Relaxed structures from a DFT study of Bi on Ag's site at the top of the slip by 1/6[11-2] on (111) in Ag (Fm-3m)

They can include metastable forms and reference structures, such as a clean host or a free molecule. Learned potentials proposed many of the starting structures, and made any amorphous part.

A guest at one site (Ag107Bi), relaxed in r2SCAN with the slip held:
108
Lattice="8.7081 -5.0276 0 0 10.0552 0 0.7547 0.4357 21.4072" pbc="T T T"
Ag 5.809 -1.678 1.135
Ag 8.708 -1.674 1.128
Ag 1.452 0.838 1.12
Ag 4.356 0.837 1.124
Ag 7.257 0.837 1.141
Ag 5.801 3.349 1.133
Ag 2.902 3.354 1.124
Ag 8.707 3.35 1.127
Ag 1.452 5.87 1.135
Ag 4.353 5.866 1.141
Ag 7.255 5.866 1.127
Ag 2.904 8.378 1.128
Ag 8.708 -3.352 3.48
Ag 4.367 -0.846 3.484
Ag 7.265 -0.839 3.502
Ag 2.904 1.677 3.476
Ag 5.801 1.669 3.497
Ag 8.707 1.681 3.501
Ag 1.451 4.205 3.484
Ag 4.346 4.189 3.497
Ag 7.244 4.182 3.481
Ag 2.906 6.711 3.502
Ag 5.809 6.7 3.501
Ag 1.451 9.217 3.48
Ag 2.94 -0.018 5.806
Ag 1.454 2.555 5.806
Ag 8.672 5.007 5.808
Ag 7.263 -2.516 5.872
Ag 5.819 -0.012 5.863
Ag 8.711 0.01 5.871
Ag 4.35 2.512 5.858
Ag 7.242 2.503 5.858
Ag 2.9 5.045 5.863
Ag 5.789 5.02 5.858
Ag 1.452 7.548 5.872
Ag 4.364 7.539 5.871
Ag 4.444 0.846 8.246
Ag 5.798 3.347 8.242
Ag 8.644 3.28 8.247
Ag 2.954 3.426 8.246
Ag 7.163 5.846 8.247
Ag 5.814 -1.676 8.255
Ag 8.686 -1.62 8.27
Bi 1.446 0.835 8.295
Ag 7.266 0.825 8.252
Ag 1.455 5.873 8.255
Ag 4.347 5.88 8.252
Ag 2.94 8.332 8.27
Ag 6.557 -2.912 10.707
Ag 5.11 -0.402 10.71
Ag 8.003 -0.391 10.722
Ag 3.673 2.12 10.722
Ag 6.56 2.113 10.689
Ag 2.207 4.626 10.71
Ag 5.11 4.625 10.689
Ag 8 4.619 10.724
Ag 0.756 7.135 10.707
Ag 3.663 7.126 10.722
Ag 2.229 -0.444 10.82
Ag 0.73 2.152 10.82
Ag 5.103 -2.072 13.082
Ag 7.992 -2.068 13.109
Ag 0.747 0.431 13.113
Ag 3.664 0.443 13.107
Ag 6.559 0.446 13.08
Ag 8.014 2.945 13.074
Ag 2.216 2.952 13.107
Ag 5.118 2.955 13.077
Ag 0.757 5.456 13.082
Ag 3.665 5.457 13.08
Ag 6.557 5.468 13.074
Ag 2.205 7.955 13.109
Ag 8.014 1.273 15.44
Ag 6.563 3.789 15.441
Ag 5.109 6.303 15.44
Ag 8.006 -3.754 15.456
Ag 3.658 -1.241 15.456
Ag 6.554 -1.234 15.451
Ag 2.204 1.273 15.462
Ag 5.112 1.278 15.452
Ag 0.754 3.788 15.456
Ag 3.662 3.788 15.452
Ag 2.209 6.293 15.451
Ag 0.752 8.81 15.456
Ag 6.556 -2.916 17.814
Ag 2.205 -0.406 17.817
Ag 5.112 -0.401 17.815
Ag 8.011 -0.398 17.811
Ag 0.751 2.112 17.817
Ag 3.659 2.112 17.814
Ag 6.564 2.111 17.809
Ag 2.208 4.628 17.815
Ag 5.11 4.629 17.809
Ag 8.008 4.623 17.816
Ag 0.753 7.136 17.814
Ag 3.661 7.137 17.811
Ag 5.109 -2.081 20.178
Ag 8.009 -2.076 20.175
Ag 0.753 0.434 20.173
Ag 3.66 0.435 20.17
Ag 6.565 0.436 20.177
Ag 8.01 2.946 20.178
Ag 2.206 2.953 20.17
Ag 5.111 2.951 20.171
Ag 0.752 5.465 20.178
Ag 3.66 5.467 20.177
Ag 6.556 5.464 20.178
Ag 2.207 7.974 20.175

A guest at one site (Ag107Bi), relaxed in r2SCAN with the slip held:
108
Lattice="8.7081 -5.0276 0 0 10.0552 0 0.7547 0.4357 21.4072" pbc="T T T"
Ag 5.808 -1.67 1.131
Ag 8.712 -1.682 1.129
Ag 1.436 0.829 1.107
Ag 4.355 0.836 1.104
Ag 7.272 0.829 1.11
Ag 8.704 3.345 1.13
Ag 2.902 3.353 1.104
Ag 5.808 3.353 1.104
Ag 1.458 5.865 1.131
Ag 4.354 5.883 1.11
Ag 7.249 5.865 1.13
Ag 2.9 8.385 1.129
Ag 2.862 1.652 3.425
Ag 5.847 1.653 3.426
Ag 4.355 4.237 3.426
Ag 8.696 -3.359 3.495
Ag 4.355 -0.835 3.496
Ag 7.269 -0.845 3.497
Ag 8.72 1.667 3.498
Ag 1.454 4.189 3.496
Ag 7.254 4.188 3.495
Ag 2.902 6.718 3.497
Ag 5.804 6.718 3.498
Ag 1.439 9.21 3.495
Ag 7.256 -2.513 5.883
Ag 2.866 -0.067 5.882
Ag 5.844 -0.065 5.886
Ag 8.708 0.001 5.886
Ag 1.374 2.515 5.882
Bi 4.355 2.514 5.892
Ag 7.333 2.513 5.886
Ag 8.707 5.027 5.879
Ag 2.866 5.093 5.886
Ag 5.842 5.094 5.886
Ag 1.452 7.54 5.883
Ag 4.355 7.541 5.886
Ag 5.804 -1.686 8.276
Ag 8.692 -1.667 8.269
Ag 1.448 0.836 8.265
Ag 7.255 0.842 8.278
Ag 8.726 3.359 8.267
Ag 1.442 5.87 8.276
Ag 4.357 5.862 8.278
Ag 7.272 5.877 8.267
Ag 2.902 8.361 8.269
Ag 4.346 0.789 8.351
Ag 2.856 3.369 8.351
Ag 5.855 3.381 8.352
Ag 6.565 -2.921 10.711
Ag 2.211 -0.399 10.698
Ag 5.119 -0.421 10.739
Ag 8.012 -0.403 10.714
Ag 0.76 2.115 10.698
Ag 3.662 2.114 10.74
Ag 6.56 2.098 10.739
Ag 2.195 4.643 10.739
Ag 5.096 4.632 10.739
Ag 8.006 4.623 10.702
Ag 0.753 7.146 10.711
Ag 3.657 7.14 10.714
Ag 5.112 -2.084 13.082
Ag 8.014 -2.079 13.07
Ag 0.755 0.436 13.065
Ag 3.654 0.432 13.083
Ag 6.563 0.433 13.09
Ag 2.202 2.949 13.083
Ag 5.108 2.949 13.093
Ag 8.013 2.953 13.081
Ag 0.751 5.469 13.082
Ag 3.656 5.467 13.09
Ag 6.564 5.463 13.081
Ag 2.206 7.98 13.07
Ag 8.012 -3.751 15.437
Ag 3.655 -1.243 15.442
Ag 6.564 -1.244 15.441
Ag 2.202 1.271 15.443
Ag 5.108 1.27 15.447
Ag 8.015 1.275 15.445
Ag 0.751 3.787 15.442
Ag 3.654 3.789 15.447
Ag 6.562 3.788 15.443
Ag 2.205 6.307 15.441
Ag 5.111 6.304 15.445
Ag 0.758 8.815 15.437
Ag 6.563 -2.913 17.806
Ag 2.204 -0.406 17.806
Ag 5.109 -0.405 17.803
Ag 8.012 -0.406 17.807
Ag 0.75 2.112 17.806
Ag 3.655 2.11 17.802
Ag 6.563 2.111 17.8
Ag 2.204 4.627 17.803
Ag 5.109 4.629 17.8
Ag 8.013 4.626 17.801
Ag 0.759 7.14 17.806
Ag 3.655 7.142 17.807
Ag 5.109 -2.073 20.17
Ag 8.01 -2.079 20.177
Ag 0.75 0.433 20.17
Ag 3.656 0.434 20.162
Ag 6.562 0.434 20.162
Ag 2.204 2.949 20.162
Ag 8.014 2.949 20.162
Ag 5.11 2.95 20.155
Ag 0.759 5.461 20.17
Ag 3.657 5.466 20.162
Ag 6.561 5.466 20.162
Ag 2.205 7.976 20.177

A guest at one site (Ag107Bi), relaxed in r2SCAN with the slip held:
108
Lattice="8.7081 -5.0276 0 0 10.0552 0 0.7547 0.4357 21.4072" pbc="T T T"
Ag 5.818 -1.684 1.127
Ag 8.711 -1.677 1.125
Ag 1.41 0.814 1.053
Ag 4.396 0.814 1.054
Ag 7.269 0.83 1.127
Ag 8.695 3.345 1.126
Ag 2.903 3.4 1.054
Ag 5.803 3.35 1.125
Ag 1.451 5.88 1.127
Ag 4.353 5.88 1.127
Ag 7.245 5.858 1.126
Ag 2.903 8.382 1.125
Ag 8.632 -3.351 3.512
Ag 4.392 -0.904 3.514
Ag 7.257 -0.838 3.514
Bi 2.903 1.676 3.515
Ag 5.882 1.676 3.516
Ag 8.708 1.676 3.514
Ag 7.257 4.19 3.514
Ag 1.413 4.255 3.514
Ag 4.392 4.256 3.516
Ag 2.903 6.703 3.514
Ag 5.805 6.703 3.514
Ag 1.414 9.151 3.512
Ag 7.244 -2.505 5.9
Ag 5.803 0.001 5.904
Ag 8.696 0.008 5.901
Ag 7.269 2.521 5.902
Ag 2.903 5.025 5.904
Ag 5.818 5.034 5.902
Ag 8.711 5.029 5.902
Ag 1.452 7.526 5.9
Ag 4.355 7.527 5.901
Ag 2.902 -0.048 5.974
Ag 1.409 2.538 5.974
Ag 4.395 2.538 5.976
Ag 5.798 -1.675 8.269
Ag 8.691 -1.668 8.29
Ag 1.448 0.836 8.294
Ag 4.356 0.837 8.296
Ag 7.254 0.844 8.272
Ag 2.903 3.354 8.296
Ag 5.825 3.363 8.292
Ag 8.716 3.351 8.266
Ag 1.448 5.859 8.269
Ag 4.358 5.861 8.272
Ag 7.26 5.872 8.266
Ag 2.901 8.361 8.29
Ag 6.561 -2.915 10.699
Ag 2.206 -0.404 10.714
Ag 5.111 -0.406 10.713
Ag 8.009 -0.397 10.709
Ag 0.753 2.113 10.714
Ag 3.656 2.111 10.72
Ag 6.56 2.11 10.712
Ag 2.204 4.629 10.713
Ag 5.107 4.626 10.712
Ag 8.011 4.625 10.698
Ag 0.756 7.14 10.699
Ag 3.661 7.135 10.709
Ag 5.113 -2.081 13.07
Ag 8.008 -2.079 13.071
Ag 0.751 0.434 13.073
Ag 3.658 0.432 13.075
Ag 6.563 0.435 13.073
Ag 8.014 2.948 13.067
Ag 2.203 2.952 13.075
Ag 5.11 2.95 13.073
Ag 0.754 5.468 13.07
Ag 3.659 5.466 13.073
Ag 6.56 5.466 13.067
Ag 2.203 7.975 13.071
Ag 8.007 -3.754 15.436
Ag 3.658 -1.243 15.432
Ag 6.561 -1.244 15.436
Ag 2.204 1.273 15.431
Ag 5.112 1.273 15.429
Ag 8.015 1.274 15.435
Ag 0.753 3.789 15.432
Ag 3.658 3.791 15.429
Ag 6.561 3.788 15.43
Ag 2.203 6.304 15.436
Ag 5.111 6.304 15.435
Ag 0.753 8.811 15.436
Ag 6.559 -2.916 17.806
Ag 2.205 -0.404 17.791
Ag 5.111 -0.404 17.791
Ag 8.016 -0.405 17.799
Ag 0.753 2.111 17.791
Ag 3.659 2.112 17.784
Ag 6.563 2.111 17.792
Ag 2.206 4.628 17.791
Ag 5.109 4.628 17.792
Ag 8.006 4.623 17.799
Ag 0.754 7.139 17.806
Ag 3.657 7.145 17.799
Ag 0.739 0.427 20.145
Ag 3.658 0.434 20.14
Ag 6.575 0.426 20.147
Ag 2.205 2.951 20.14
Ag 5.111 2.951 20.141
Ag 3.657 5.481 20.147
Ag 5.112 -2.073 20.167
Ag 8.015 -2.084 20.166
Ag 8.008 2.943 20.167
Ag 0.761 5.463 20.167
Ag 6.553 5.463 20.167
Ag 2.203 7.983 20.166

A guest at one site (Ag107Bi), relaxed in r2SCAN with the slip held:
108
Lattice="8.7081 -5.0276 0 0 10.0552 0 0.7547 0.4357 21.4072" pbc="T T T"
Ag 5.805 -1.676 1.143
Ag 8.67 -1.61 1.143
Bi 1.452 0.838 1.143
Ag 4.43 0.837 1.144
Ag 7.257 0.838 1.143
Ag 8.671 3.285 1.142
Ag 2.94 3.418 1.144
Ag 5.805 3.352 1.143
Ag 1.451 5.866 1.143
Ag 4.354 5.866 1.143
Ag 7.181 5.866 1.142
Ag 2.941 8.314 1.143
Ag 4.351 -0.837 3.532
Ag 7.244 -0.83 3.53
Ag 5.817 1.684 3.531
Ag 8.709 1.661 3.53
Ag 1.451 4.187 3.532
Ag 4.367 4.196 3.531
Ag 7.259 4.191 3.532
Ag 2.903 6.689 3.53
Ag 5.793 6.712 3.53
Ag 8.666 -3.328 3.603
Ag 2.944 1.7 3.604
Ag 1.451 9.169 3.603
Ag 7.242 -2.505 5.918
Ag 2.904 -0.001 5.924
Ag 5.802 0.006 5.898
Ag 8.705 -0.006 5.897
Ag 1.451 2.515 5.924
Ag 4.37 2.523 5.919
Ag 7.264 2.514 5.897
Ag 2.906 5.022 5.898
Ag 5.809 5.034 5.897
Ag 8.706 5.026 5.923
Ag 1.452 7.524 5.918
Ag 4.347 7.542 5.897
Ag 5.801 -1.673 8.265
Ag 8.706 -1.674 8.274
Ag 1.45 0.837 8.282
Ag 4.357 0.838 8.272
Ag 7.258 0.838 8.259
Ag 8.707 3.349 8.273
Ag 2.904 3.354 8.272
Ag 5.811 3.355 8.266
Ag 1.451 5.86 8.265
Ag 4.355 5.867 8.259
Ag 7.254 5.866 8.273
Ag 2.903 8.376 8.274
Ag 6.557 -2.916 10.699
Ag 2.207 -0.406 10.706
Ag 5.112 -0.403 10.7
Ag 8.01 -0.397 10.699
Ag 0.752 2.114 10.706
Ag 3.658 2.112 10.7
Ag 6.562 2.109 10.696
Ag 2.207 4.629 10.7
Ag 5.108 4.628 10.696
Ag 8.009 4.624 10.703
Ag 0.753 7.136 10.699
Ag 3.661 7.136 10.699
Ag 5.11 -2.082 13.065
Ag 8.009 -2.076 13.061
Ag 0.753 0.435 13.061
Ag 3.661 0.435 13.058
Ag 6.564 0.436 13.064
Ag 8.009 2.945 13.065
Ag 2.207 2.953 13.058
Ag 5.11 2.95 13.059
Ag 0.752 5.466 13.065
Ag 3.66 5.466 13.064
Ag 6.555 5.464 13.065
Ag 2.206 7.974 13.061
Ag 8.009 -3.754 15.42
Ag 3.659 -1.242 15.42
Ag 6.564 -1.243 15.429
Ag 2.207 1.274 15.413
Ag 5.112 1.273 15.421
Ag 8.011 1.273 15.435
Ag 0.754 3.79 15.42
Ag 3.658 3.79 15.421
Ag 6.555 3.785 15.428
Ag 2.206 6.306 15.429
Ag 5.108 6.301 15.435
Ag 0.753 8.814 15.42
Ag 6.563 -2.922 17.795
Ag 2.207 -0.404 17.77
Ag 5.124 -0.411 17.776
Ag 8.018 -0.402 17.796
Ag 0.754 2.113 17.77
Ag 3.66 2.113 17.771
Ag 6.556 2.106 17.796
Ag 2.206 4.643 17.776
Ag 5.102 4.625 17.796
Ag 7.996 4.617 17.774
Ag 0.751 7.145 17.795
Ag 3.66 7.145 17.796
Ag 0.714 0.412 20.09
Ag 3.699 0.412 20.091
Ag 2.207 2.998 20.091
Ag 5.121 -2.086 20.163
Ag 8.014 -2.079 20.162
Ag 6.572 0.427 20.164
Ag 5.107 2.948 20.161
Ag 7.999 2.943 20.162
Ag 0.754 5.478 20.163
Ag 3.656 5.478 20.164
Ag 6.548 5.456 20.162
Ag 2.206 7.98 20.162

A guest at one site (Ag107Bi), relaxed in r2SCAN with the slip held:
108
Lattice="8.7081 -5.0276 0 0 10.0552 0 0.7547 0.4357 21.4072" pbc="T T T"
Ag 5.793 -1.668 1.159
Ag 8.708 -1.678 1.161
Ag 4.366 0.846 1.16
Ag 7.258 0.823 1.159
Ag 1.492 0.862 1.233
Ag 8.708 3.304 1.232
Ag 2.915 3.358 1.16
Ag 5.808 3.353 1.161
Ag 1.452 5.851 1.159
Ag 4.342 5.874 1.159
Ag 7.215 5.889 1.232
Ag 2.9 8.38 1.161
Ag 4.351 -0.832 3.528
Ag 7.254 -0.844 3.526
Ag 2.918 1.685 3.549
Ag 5.812 1.676 3.527
Ag 8.708 1.658 3.547
Ag 1.455 4.184 3.528
Ag 4.358 4.196 3.527
Ag 2.896 6.704 3.526
Ag 5.79 6.713 3.547
Ag 8.707 -3.35 3.553
Ag 7.254 4.188 3.552
Ag 1.452 9.216 3.553
Ag 7.254 -2.512 5.902
Ag 2.905 0 5.902
Ag 5.807 0 5.888
Ag 8.708 -0.005 5.894
Ag 1.453 2.516 5.902
Ag 4.359 2.517 5.894
Ag 7.256 2.511 5.902
Ag 2.904 5.028 5.888
Ag 5.803 5.029 5.902
Ag 8.707 5.027 5.91
Ag 1.452 7.539 5.902
Ag 4.35 7.544 5.894
Ag 5.804 -1.672 8.258
Ag 8.707 -1.673 8.261
Ag 1.454 0.839 8.262
Ag 4.359 0.837 8.258
Ag 7.254 0.835 8.259
Ag 8.708 3.348 8.265
Ag 2.905 3.356 8.258
Ag 5.805 3.351 8.265
Ag 1.454 5.863 8.258
Ag 4.35 5.865 8.259
Ag 7.253 5.867 8.265
Ag 2.905 8.377 8.261
Ag 6.558 -2.914 10.691
Ag 2.209 -0.404 10.687
Ag 5.113 -0.401 10.693
Ag 8.009 -0.399 10.694
Ag 0.755 2.115 10.687
Ag 3.658 2.112 10.687
Ag 6.558 2.107 10.694
Ag 2.209 4.629 10.693
Ag 5.104 4.626 10.694
Ag 8.009 4.624 10.69
Ag 0.756 7.136 10.691
Ag 3.658 7.136 10.694
Ag 0.756 0.436 13.042
Ag 3.66 0.435 13.05
Ag 8.01 2.948 13.05
Ag 2.207 2.952 13.05
Ag 6.558 5.463 13.05
Ag 5.113 -2.081 13.058
Ag 8.011 -2.075 13.05
Ag 6.559 0.435 13.064
Ag 5.104 2.947 13.057
Ag 0.755 5.468 13.058
Ag 3.656 5.463 13.064
Ag 2.208 7.975 13.05
Ag 8.01 -3.753 15.398
Ag 3.672 -1.249 15.405
Ag 6.566 -1.24 15.425
Ag 2.209 1.275 15.399
Ag 5.105 1.268 15.425
Ag 8.008 1.28 15.424
Ag 0.754 3.805 15.405
Ag 3.65 3.787 15.425
Ag 6.545 3.779 15.403
Ag 2.209 6.307 15.425
Ag 5.112 6.295 15.424
Ag 0.755 8.814 15.398
Ag 2.248 -0.426 17.72
Ag 0.755 2.16 17.72
Ag 7.97 4.602 17.719
Ag 6.562 -2.917 17.791
Ag 5.121 -0.41 17.793
Ag 8.011 -0.388 17.792
Ag 3.655 2.11 17.791
Ag 6.547 2.105 17.792
Ag 2.205 4.64 17.793
Ag 5.097 4.618 17.792
Ag 0.755 7.142 17.791
Ag 3.67 7.131 17.792
Ag 5.109 -2.078 20.18
Ag 7.974 -2.012 20.18
Bi 0.755 0.436 20.18
Ag 3.734 0.435 20.181
Ag 6.56 0.436 20.18
Ag 5.109 2.95 20.18
Ag 7.974 2.883 20.178
Ag 2.244 3.016 20.181
Ag 0.755 5.463 20.18
Ag 3.657 5.463 20.18
Ag 6.484 5.464 20.178
Ag 2.244 7.912 20.18
